Relaxed structures: I4/mmm SrO2(001) on F-43m InP(110)

6 cells of SrO2(001) on 3 of InP(110), with [100] along [1-1-2]; the film is strained by +2.1% and −3.8% in the plane and +0.7% along its normal. The learned potential PET-MAD placed the film on the substrate, for up to three pairs of terminations. DFT then relaxed up to 6 Å on each side of the interface, with the rest of the substrate held and the rest of the film rigid, and the same atoms of each slab alone.

The interface (33 In, 72 O, 33 P and 36 Sr atoms), relaxed in r2SCAN+rVV10:
174
Lattice="4.162 5.886 0 -8.3241 5.886 0 0 0 56" pbc="T T F"
P -2.083 4.235 7.146
P 2.079 4.235 7.146
P -2.083 10.121 7.146
In -4.165 5.468 7.807
In -0.003 5.468 7.807
In -4.165 11.354 7.807
In -2.078 2.93 9.366
In -6.24 8.816 9.366
In -2.078 8.816 9.366
P 0.002 1.466 9.466
P -4.16 7.352 9.466
P 0.002 7.352 9.466
P -2.08 4.383 11.5
P 2.082 4.383 11.5
P -2.08 10.269 11.5
In -4.16 5.865 11.56
In 0.002 5.865 11.56
In -4.16 11.752 11.56
P 0 1.472 13.606
In -2.081 2.943 13.606
In 2.081 2.943 13.606
P -4.162 7.357 13.606
P 0 7.357 13.606
In -2.081 8.829 13.606
In 0 0 15.687
P -6.243 4.414 15.687
P -2.081 4.415 15.687
P 2.081 4.415 15.687
In -4.162 5.886 15.687
In 0 5.886 15.687
P 0 1.472 17.768
In -2.081 2.943 17.768
In 2.081 2.943 17.768
P -4.162 7.357 17.768
P 0 7.357 17.768
In -2.081 8.829 17.768
In 0 0 19.849
P -6.243 4.414 19.849
P -2.081 4.415 19.849
P 2.081 4.415 19.849
In -4.162 5.886 19.849
In 0 5.886 19.849
P 0 1.472 21.93
In -2.081 2.943 21.93
In 2.081 2.943 21.93
P -4.162 7.357 21.93
P 0 7.357 21.93
In -2.081 8.829 21.93
P -2.069 4.395 24.016
P 2.089 4.433 23.991
In -8.304 5.897 24.024
In -4.156 5.864 23.986
In -0.001 5.894 24.02
P -2.079 10.281 24.01
P 0.02 1.465 26.133
In -2.057 2.959 26.138
In 2.088 2.97 26.065
P 0.032 7.346 26.125
P -4.169 7.361 26.063
In -2.07 8.809 26.101
In -4.166 5.502 27.759
In -0.047 5.653 28.037
In -3.949 11.602 28.08
P -2.092 4.245 28.316
P 2.151 4.303 28.258
P -2.008 10.019 28.304
O 2.034 3.212 29.379
O 0.044 0.587 30.137
O 0.341 6.143 30.28
O -4.953 5.171 30.666
O -2.809 7.992 30.666
O -2.113 3.177 30.79
Sr 0.366 3.682 31.29
Sr -0.403 8.592 31.276
O 0.693 1.155 31.37
Sr -5.21 7.693 31.361
Sr -2.577 5.543 31.501
Sr -3.195 10.436 31.505
Sr 2.347 6.587 31.62
O -0.183 6.117 31.705
O 2.724 4.145 32.057
O -4.929 5.176 32.166
O -2.803 7.996 32.167
O -2.185 3.116 32.291
O 0.269 3.595 33.974
O -2.415 5.62 33.992
O 2.397 6.583 34.004
O -5.317 7.487 33.98
O -0.415 8.471 33.98
O -3.149 10.561 33.989
Sr 2.72 4.094 34.523
Sr -2.138 3.142 34.724
Sr -4.898 5.084 34.712
Sr -2.834 8.045 34.729
Sr -0.038 6.07 34.83
Sr 0.644 1.175 34.888
O 0.296 3.623 35.474
O -2.479 5.585 35.474
O 2.377 6.566 35.474
O -5.254 7.547 35.474
O -0.398 8.528 35.474
O -3.173 10.49 35.474
O 0.642 1.171 37.317
O -2.133 3.133 37.317
O 2.723 4.114 37.317
O -4.908 5.095 37.317
O -0.052 6.076 37.317
O -2.827 8.038 37.317
Sr 0.296 3.624 38.067
Sr -2.479 5.586 38.067
Sr 2.377 6.567 38.067
Sr -5.254 7.548 38.067
Sr -0.398 8.529 38.067
Sr -3.173 10.491 38.067
O 0.642 1.171 38.818
O -2.132 3.132 38.818
O 2.724 4.114 38.818
O -4.907 5.095 38.818
O -0.051 6.075 38.818
O -2.826 8.037 38.818
O 0.295 3.624 40.66
O -2.48 5.586 40.66
O 2.376 6.567 40.66
O -5.255 7.548 40.66
O -0.399 8.529 40.66
O -3.174 10.491 40.66
Sr 0.643 1.171 41.41
Sr -2.132 3.133 41.41
Sr 2.724 4.114 41.41
Sr -4.907 5.095 41.41
Sr -0.051 6.076 41.41
Sr -2.826 8.038 41.41
O 0.296 3.623 42.161
O -2.479 5.585 42.161
O 2.377 6.566 42.161
O -5.254 7.547 42.161
O -0.398 8.528 42.161
O -3.173 10.49 42.161
O 0.642 1.171 44.003
O -2.133 3.133 44.003
O 2.723 4.114 44.003
O -4.908 5.095 44.003
O -0.052 6.076 44.003
O -2.827 8.038 44.003
Sr 0.291 3.625 44.742
Sr -2.484 5.587 44.742
Sr 2.372 6.568 44.742
Sr -5.258 7.549 44.742
Sr -0.403 8.53 44.742
Sr -3.177 10.492 44.742
O 0.636 1.175 45.495
O -2.139 3.137 45.495
O 2.717 4.118 45.495
O -4.914 5.099 45.495
O -0.058 6.08 45.495
O -2.833 8.042 45.495
O 0.293 3.621 47.349
O -2.481 5.583 47.349
O 2.374 6.564 47.349
O -5.256 7.545 47.349
O -0.4 8.526 47.349
O -3.175 10.488 47.349
Sr 0.641 1.167 48.06
Sr -2.134 3.129 48.06
Sr 2.722 4.11 48.06
Sr -4.908 5.091 48.06
Sr -0.053 6.072 48.06
Sr -2.827 8.034 48.06
O 0.294 3.618 48.858
O -2.48 5.58 48.858
O 2.375 6.561 48.858
O -5.255 7.542 48.858
O -0.399 8.523 48.858
O -3.174 10.485 48.858

The strained slab of I4/mmm SrO2(001) alone (72 O and 36 Sr atoms), relaxed in r2SCAN+rVV10:
108
Lattice="4.162 5.886 0 -8.3241 5.886 0 0 0 32" pbc="T T F"
O 0.656 1.148 6.9
O -2.118 3.111 6.9
O 2.737 4.091 6.9
O -4.893 5.073 6.9
O -0.037 6.054 6.9
O -2.812 8.016 6.901
Sr 0.31 3.602 7.699
Sr -2.465 5.563 7.699
Sr 2.391 6.545 7.699
Sr -5.239 7.526 7.7
Sr -0.384 8.507 7.699
Sr -3.158 10.469 7.699
O 0.656 1.15 8.403
O -2.119 3.111 8.403
O 2.738 4.093 8.403
O -4.894 5.073 8.403
O -0.038 6.054 8.403
O -2.812 8.016 8.403
O 0.308 3.605 10.249
O -2.467 5.567 10.249
O 2.388 6.548 10.249
O -5.242 7.529 10.249
O -0.386 8.511 10.249
O -3.161 10.472 10.249
Sr 0.656 1.151 10.987
Sr -2.119 3.113 10.988
Sr 2.737 4.094 10.988
Sr -4.893 5.075 10.988
Sr -0.038 6.056 10.988
Sr -2.812 8.018 10.987
O 0.311 3.603 11.736
O -2.464 5.565 11.736
O 2.392 6.546 11.736
O -5.239 7.527 11.736
O -0.383 8.508 11.736
O -3.158 10.47 11.736
O 0.656 1.151 13.579
O -2.118 3.113 13.579
O 2.737 4.094 13.579
O -4.893 5.075 13.579
O -0.037 6.056 13.579
O -2.812 8.018 13.579
Sr 0.311 3.603 14.329
Sr -2.464 5.565 14.329
Sr 2.392 6.546 14.329
Sr -5.239 7.527 14.329
Sr -0.383 8.508 14.329
Sr -3.158 10.47 14.329
O 0.657 1.15 15.079
O -2.117 3.112 15.079
O 2.738 4.093 15.079
O -4.892 5.074 15.079
O -0.036 6.055 15.079
O -2.811 8.017 15.079
O 0.31 3.603 16.922
O -2.465 5.565 16.922
O 2.391 6.546 16.922
O -5.24 7.527 16.922
O -0.384 8.508 16.922
O -3.159 10.47 16.922
Sr 0.657 1.151 17.672
Sr -2.117 3.113 17.672
Sr 2.739 4.094 17.672
Sr -4.892 5.075 17.672
Sr -0.036 6.056 17.672
Sr -2.811 8.018 17.672
O 0.311 3.603 18.422
O -2.464 5.565 18.422
O 2.392 6.546 18.422
O -5.239 7.527 18.422
O -0.383 8.508 18.422
O -3.158 10.47 18.422
O 0.656 1.151 20.265
O -2.118 3.113 20.265
O 2.737 4.094 20.265
O -4.893 5.075 20.265
O -0.037 6.056 20.265
O -2.812 8.018 20.265
Sr 0.306 3.604 21.004
Sr -2.469 5.566 21.004
Sr 2.387 6.547 21.004
Sr -5.243 7.528 21.004
Sr -0.388 8.509 21.004
Sr -3.162 10.471 21.004
O 0.651 1.155 21.757
O -2.124 3.116 21.757
O 2.732 4.098 21.757
O -4.899 5.079 21.757
O -0.043 6.059 21.757
O -2.818 8.021 21.757
O 0.308 3.6 23.611
O -2.466 5.562 23.611
O 2.389 6.543 23.611
O -5.241 7.524 23.611
O -0.385 8.505 23.611
O -3.16 10.467 23.611
Sr 0.656 1.147 24.322
Sr -2.119 3.109 24.322
Sr 2.737 4.09 24.322
Sr -4.893 5.071 24.322
Sr -0.038 6.052 24.322
Sr -2.812 8.014 24.322
O 0.309 3.598 25.119
O -2.465 5.56 25.119
O 2.39 6.541 25.119
O -5.24 7.522 25.119
O -0.384 8.503 25.119
O -3.159 10.465 25.119
